Relaxed structures from a DFT study of atomic Cl adsorbed on Co/Si-terminated CoSi(100)

They can include metastable forms and reference structures, such as a clean host or a free molecule. Learned potentials proposed many of the starting structures, and made any amorphous part.

A slab (ClCo48Si48), relaxed in rev-vdW-DF2 with the first 48 atoms held:
97
Lattice="12.4992 0 0 -3.1248 9.3744 0 0 0 22.5" pbc="T T F"
Co 0 2.219 6
Co 6.25 2.219 6
Co 3.125 5.344 6
Co 9.374 5.344 6
Co 0 8.469 6
Co 6.25 8.469 6
Si 0.983 0 6.055
Si 7.232 0 6.055
Si 4.107 3.125 6.055
Si 10.357 3.125 6.055
Si 0.983 6.25 6.055
Si 7.232 6.25 6.055
Si 4.687 0.58 6.874
Si 10.937 0.58 6.874
Co 2.468 1.562 6.929
Co 8.718 1.562 6.929
Si 1.562 3.704 6.874
Si 7.812 3.704 6.874
Co -0.657 4.687 6.929
Co 5.593 4.687 6.929
Si -1.562 6.829 6.874
Si 4.687 6.829 6.874
Co 2.468 7.812 6.929
Co 8.718 7.812 6.929
Co 4.687 2.468 8.21
Co 10.937 2.468 8.21
Co 1.562 5.593 8.21
Co 7.812 5.593 8.21
Co -1.562 8.718 8.21
Co 4.687 8.718 8.21
Si 0.58 1.562 8.264
Si 6.829 1.562 8.264
Si 3.704 4.687 8.264
Si 9.954 4.687 8.264
Si 0.58 7.812 8.264
Si 6.829 7.812 8.264
Co 5.344 0 9.139
Co 11.594 0 9.139
Si 3.125 0.983 9.084
Si 9.374 0.983 9.084
Co 2.219 3.125 9.139
Co 8.469 3.125 9.139
Si 0 4.107 9.084
Si 6.25 4.107 9.084
Co -0.906 6.25 9.139
Co 5.344 6.25 9.139
Si 3.125 7.232 9.084
Si 9.374 7.232 9.084
Co 0.012 2.22 10.429
Co 6.261 2.21 10.428
Co 3.141 5.348 10.432
Co 9.387 5.339 10.427
Co 0.009 8.466 10.424
Co 6.266 8.466 10.42
Si 0.982 0.004 10.491
Si 4.109 3.119 10.488
Si 10.358 3.124 10.495
Si 0.989 6.248 10.492
Si 7.235 6.246 10.492
Si 4.106 9.368 10.49
Si 4.699 0.566 11.323
Si 10.943 0.571 11.302
Co 2.482 1.545 11.31
Co 8.732 1.531 11.311
Si 1.57 3.703 11.309
Si 7.821 3.688 11.302
Co -0.636 4.665 11.313
Co 5.614 4.653 11.306
Si -1.561 6.821 11.299
Si 4.711 6.814 11.293
Co 2.489 7.786 11.35
Co 8.735 7.786 11.31
Co 4.723 2.501 12.608
Co 10.98 2.489 12.613
Co 1.619 5.629 12.621
Co 7.861 5.607 12.608
Co 4.726 8.72 12.596
Co -1.522 8.751 12.61
Si 6.837 1.522 12.826
Si 0.608 1.554 12.845
Si 3.737 4.672 12.848
Si 9.983 4.664 12.844
Si 0.579 7.798 12.761
Si 6.859 7.797 12.843
Co 2.208 3.085 13.421
Co 8.454 3.058 13.407
Co -0.917 6.204 13.406
Co 5.362 6.188 13.392
Co 8.463 9.323 13.405
Si 9.466 0.931 13.464
Si 3.204 0.965 13.471
Si 0.097 4.084 13.472
Si 6.348 4.056 13.461
Si 3.265 7.153 13.53
Si 9.471 7.196 13.468
Co 2.177 9.329 13.48
Cl 2.539 8.046 15.458

A slab (ClCo48Si48), relaxed in rev-vdW-DF2 with the first 48 atoms held:
97
Lattice="12.4992 0 0 -3.1248 9.3744 0 0 0 22.5" pbc="T T F"
Co 0 2.219 6
Co 6.25 2.219 6
Co 3.125 5.344 6
Co 9.374 5.344 6
Co 0 8.469 6
Co 6.25 8.469 6
Si 0.983 0 6.055
Si 7.232 0 6.055
Si 4.107 3.125 6.055
Si 10.357 3.125 6.055
Si 0.983 6.25 6.055
Si 7.232 6.25 6.055
Si 4.687 0.58 6.874
Si 10.937 0.58 6.874
Co 2.468 1.562 6.929
Co 8.718 1.562 6.929
Si 1.562 3.704 6.874
Si 7.812 3.704 6.874
Co -0.657 4.687 6.929
Co 5.593 4.687 6.929
Si -1.562 6.829 6.874
Si 4.687 6.829 6.874
Co 2.468 7.812 6.929
Co 8.718 7.812 6.929
Co 4.687 2.468 8.21
Co 10.937 2.468 8.21
Co 1.562 5.593 8.21
Co 7.812 5.593 8.21
Co -1.562 8.718 8.21
Co 4.687 8.718 8.21
Si 0.58 1.562 8.264
Si 6.829 1.562 8.264
Si 3.704 4.687 8.264
Si 9.954 4.687 8.264
Si 0.58 7.812 8.264
Si 6.829 7.812 8.264
Co 5.344 0 9.139
Co 11.594 0 9.139
Si 3.125 0.983 9.084
Si 9.374 0.983 9.084
Co 2.219 3.125 9.139
Co 8.469 3.125 9.139
Si 0 4.107 9.084
Si 6.25 4.107 9.084
Co -0.906 6.25 9.139
Co 5.344 6.25 9.139
Si 3.125 7.232 9.084
Si 9.374 7.232 9.084
Co 0.01 2.218 10.428
Co 6.261 2.213 10.425
Co 3.138 5.347 10.424
Co 9.386 5.342 10.428
Co 0.012 8.465 10.421
Co 6.265 8.466 10.427
Si 4.108 3.12 10.482
Si 10.355 3.125 10.493
Si 0.987 6.247 10.49
Si 7.235 6.249 10.495
Si -2.14 9.372 10.497
Si 4.11 9.373 10.485
Si 4.694 0.558 11.328
Si 10.944 0.572 11.306
Co 2.473 1.54 11.302
Co 8.731 1.534 11.311
Si 1.57 3.697 11.301
Si 7.815 3.692 11.304
Co -0.641 4.664 11.31
Co 5.605 4.66 11.303
Si -1.557 6.826 11.304
Si 4.698 6.819 11.304
Co 2.487 7.799 11.328
Co 8.746 7.789 11.314
Co 4.71 2.472 12.585
Co 10.977 2.492 12.612
Co 1.611 5.608 12.612
Co 7.855 5.61 12.612
Co 4.737 8.739 12.606
Co -1.488 8.764 12.634
Si 6.836 1.519 12.829
Si 0.602 1.556 12.849
Si 9.977 4.667 12.845
Si 0.606 7.777 12.78
Si 6.863 7.795 12.839
Si 3.743 4.662 12.854
Co 2.215 3.077 13.41
Co 8.445 3.065 13.407
Co -0.916 6.202 13.406
Co 5.348 6.194 13.4
Co 8.462 9.325 13.411
Si 9.468 0.943 13.47
Si 3.193 0.973 13.529
Si 0.092 4.072 13.466
Si 6.328 4.052 13.462
Si 3.241 7.172 13.486
Si 9.479 7.203 13.472
Co 2.23 9.254 13.501
Cl 4.276 0.355 15.474

A slab (ClCo48Si48), relaxed in rev-vdW-DF2 with the first 48 atoms held:
97
Lattice="12.4992 0 0 -3.1248 9.3744 0 0 0 22.5" pbc="T T F"
Co 0 2.219 6
Co 6.25 2.219 6
Co 3.125 5.344 6
Co 9.374 5.344 6
Co 0 8.469 6
Co 6.25 8.469 6
Si 0.983 0 6.055
Si 7.232 0 6.055
Si 4.107 3.125 6.055
Si 10.357 3.125 6.055
Si 0.983 6.25 6.055
Si 7.232 6.25 6.055
Si 4.687 0.58 6.874
Si 10.937 0.58 6.874
Co 2.468 1.562 6.929
Co 8.718 1.562 6.929
Si 1.562 3.704 6.874
Si 7.812 3.704 6.874
Co -0.657 4.687 6.929
Co 5.593 4.687 6.929
Si -1.562 6.829 6.874
Si 4.687 6.829 6.874
Co 2.468 7.812 6.929
Co 8.718 7.812 6.929
Co 4.687 2.468 8.21
Co 10.937 2.468 8.21
Co 1.562 5.593 8.21
Co 7.812 5.593 8.21
Co -1.562 8.718 8.21
Co 4.687 8.718 8.21
Si 0.58 1.562 8.264
Si 6.829 1.562 8.264
Si 3.704 4.687 8.264
Si 9.954 4.687 8.264
Si 0.58 7.812 8.264
Si 6.829 7.812 8.264
Co 5.344 0 9.139
Co 11.594 0 9.139
Si 3.125 0.983 9.084
Si 9.374 0.983 9.084
Co 2.219 3.125 9.139
Co 8.469 3.125 9.139
Si 0 4.107 9.084
Si 6.25 4.107 9.084
Co -0.906 6.25 9.139
Co 5.344 6.25 9.139
Si 3.125 7.232 9.084
Si 9.374 7.232 9.084
Co 0.011 2.217 10.428
Co 6.263 2.222 10.424
Co 3.137 5.34 10.422
Co 9.39 5.341 10.427
Co 0.01 8.467 10.428
Co 6.262 8.462 10.425
Si 0.981 -0.001 10.494
Si 4.112 3.122 10.49
Si 10.36 3.124 10.495
Si 0.985 6.247 10.497
Si 7.235 6.248 10.486
Si 4.108 9.37 10.482
Si 4.694 0.572 11.301
Si 10.94 0.567 11.304
Co 2.483 1.539 11.31
Co 8.73 1.535 11.302
Si 1.568 3.701 11.304
Si 7.823 3.694 11.304
Co -0.628 4.664 11.314
Co 5.612 4.674 11.328
Si -1.556 6.821 11.306
Si 4.694 6.807 11.328
Co 2.473 7.789 11.303
Co 8.731 7.783 11.311
Co 4.736 2.482 12.612
Co 10.98 2.485 12.612
Co 1.637 5.638 12.634
Co 7.861 5.613 12.606
Co -1.522 8.742 12.613
Co 4.71 8.722 12.585
Si 0.602 1.542 12.845
Si 3.731 4.651 12.78
Si 9.988 4.67 12.839
Si 0.602 7.804 12.849
Si 6.836 7.768 12.829
Si 6.868 1.537 12.853
Co 2.209 3.077 13.406
Co 8.473 3.068 13.399
Co -0.913 6.199 13.411
Co 2.215 9.327 13.409
Co 8.445 9.314 13.407
Si 3.216 0.947 13.466
Si 9.453 0.927 13.462
Si 6.366 4.046 13.486
Si 0.104 4.078 13.472
Co 5.354 6.128 13.5
Si 3.194 7.222 13.53
Si 9.468 7.192 13.47
Cl 4.278 6.604 15.473
